Relaxed structures: Pn-3m Cu2O(110) on F-43m DyNiSb(110)

1 cell of Cu2O(110) on 1 of DyNiSb(110), with [001] along [1-10]; the film is strained by +5.0% and +5.0% in the plane and −8.5% along its normal. The learned potential PET-MAD placed the film on the substrate, for up to three pairs of terminations. DFT then relaxed up to 6 Å on each side of the interface, with the rest of the substrate held and the rest of the film rigid, and the same atoms of each slab alone.

The interface (32 Cu, 10 Dy, 10 Ni, 16 O and 10 Sb atoms), relaxed in r2SCAN+rVV10:
78
Lattice="4.4503 0 0 0 6.2937 0 0 0 56" pbc="T T F"
Sb 2.225 0.064 6.668
Dy 2.222 3.194 6.727
Ni 4.447 1.507 6.919
Sb 4.448 3.159 8.959
Ni 2.225 4.696 8.976
Dy 0 6.29 8.982
Sb 2.225 0 11.212
Ni 0 1.573 11.212
Dy 2.225 3.147 11.212
Dy 0 0 13.438
Sb 0 3.147 13.438
Ni 2.225 4.72 13.438
Sb 2.225 0 15.663
Ni 0 1.573 15.663
Dy 2.225 3.147 15.663
Dy 0 0 17.888
Sb 0 3.147 17.888
Ni 2.225 4.72 17.888
Sb 2.225 0 20.113
Ni 0 1.573 20.113
Dy 2.225 3.147 20.113
Sb 4.449 3.141 22.316
Ni 2.22 4.733 22.319
Dy 4.442 6.288 22.363
Dy 2.226 3.166 24.503
Sb 2.2 0.046 24.638
Ni 4.434 1.551 24.551
Sb 0.061 3.215 26.633
Ni 2.177 4.708 26.636
Dy 4.37 0.048 27.018
Cu 2.918 3.158 28.433
O 4.285 0.128 29.211
Cu 0.603 1.811 29.566
Cu 0.853 4.907 29.556
O 1.714 3.299 29.858
Cu 3.167 0.141 30.685
Cu 3.133 3.288 31.025
O 2.008 0.175 32.135
Cu 0.995 1.737 32.235
Cu 0.996 4.907 32.241
O 0.015 3.322 32.302
Cu 3.154 0.174 33.588
Cu 3.151 3.321 33.587
O 4.383 0.174 34.96
Cu 0.931 1.744 34.961
O 1.925 3.32 34.96
Cu 0.929 4.896 34.96
Cu 3.151 0.174 36.33
Cu 3.154 3.321 36.331
O 1.925 0.173 37.703
Cu 0.929 1.749 37.703
O 4.383 3.321 37.704
Cu 0.931 4.891 37.704
Cu 3.154 0.174 39.074
Cu 3.151 3.321 39.073
O 4.383 0.174 40.447
Cu 0.931 1.744 40.447
O 1.925 3.32 40.446
Cu 0.929 4.896 40.447
Cu 3.151 0.174 41.817
Cu 3.154 3.321 41.818
O 1.925 0.173 43.19
Cu 0.929 1.749 43.19
O 4.383 3.321 43.19
Cu 0.931 4.891 43.191
Cu 3.154 0.174 44.561
Cu 3.151 3.321 44.56
O 4.405 0.177 45.893
Cu 0.997 1.733 45.929
Cu 0.994 4.911 45.927
O 1.993 3.323 45.984
Cu 2.961 0.172 47.098
Cu 3.265 3.321 47.352
Cu 1.044 1.782 48.631
Cu 1.043 4.857 48.633
O 1.98 0.171 48.727
O 0.073 3.319 48.672
Cu 3.816 0.172 49.313

The strained slab of Pn-3m Cu2O(110) alone (32 Cu and 16 O atoms), relaxed in r2SCAN+rVV10:
48
Lattice="4.4503 0 0 0 6.2937 0 0 0 33.6" pbc="T T F"
Cu 3.808 3.31 6.57
O 1.974 3.304 7.105
O 0.089 0.157 7.207
Cu 1.046 1.702 7.244
Cu 1.049 4.908 7.245
Cu 3.303 0.153 8.554
Cu 2.925 3.294 8.773
O 1.99 0.148 9.886
Cu 0.978 1.731 9.95
O 4.385 3.294 9.965
Cu 0.977 4.859 9.95
Cu 3.147 0.146 11.315
Cu 3.145 3.293 11.314
O 4.376 0.146 12.687
Cu 0.925 1.716 12.688
O 1.918 3.292 12.687
Cu 0.923 4.868 12.687
Cu 3.145 0.146 14.057
Cu 3.147 3.293 14.058
O 1.918 0.146 15.43
Cu 0.923 1.721 15.43
O 4.376 3.293 15.431
Cu 0.925 4.863 15.431
Cu 3.147 0.146 16.802
Cu 3.145 3.293 16.8
O 4.376 0.146 18.174
Cu 0.925 1.716 18.175
O 1.918 3.292 18.174
Cu 0.923 4.868 18.174
Cu 3.145 0.146 19.544
Cu 3.147 3.293 19.545
O 1.918 0.146 20.917
Cu 0.923 1.721 20.917
O 4.376 3.293 20.917
Cu 0.925 4.863 20.918
Cu 3.147 0.146 22.288
Cu 3.145 3.293 22.287
O 4.399 0.149 23.62
Cu 0.991 1.705 23.656
O 1.987 3.295 23.711
Cu 0.987 4.883 23.654
Cu 2.954 0.144 24.825
Cu 3.258 3.293 25.079
Cu 1.038 1.754 26.358
O 0.066 3.291 26.4
Cu 1.036 4.829 26.36
O 1.973 0.144 26.454
Cu 3.809 0.145 27.04
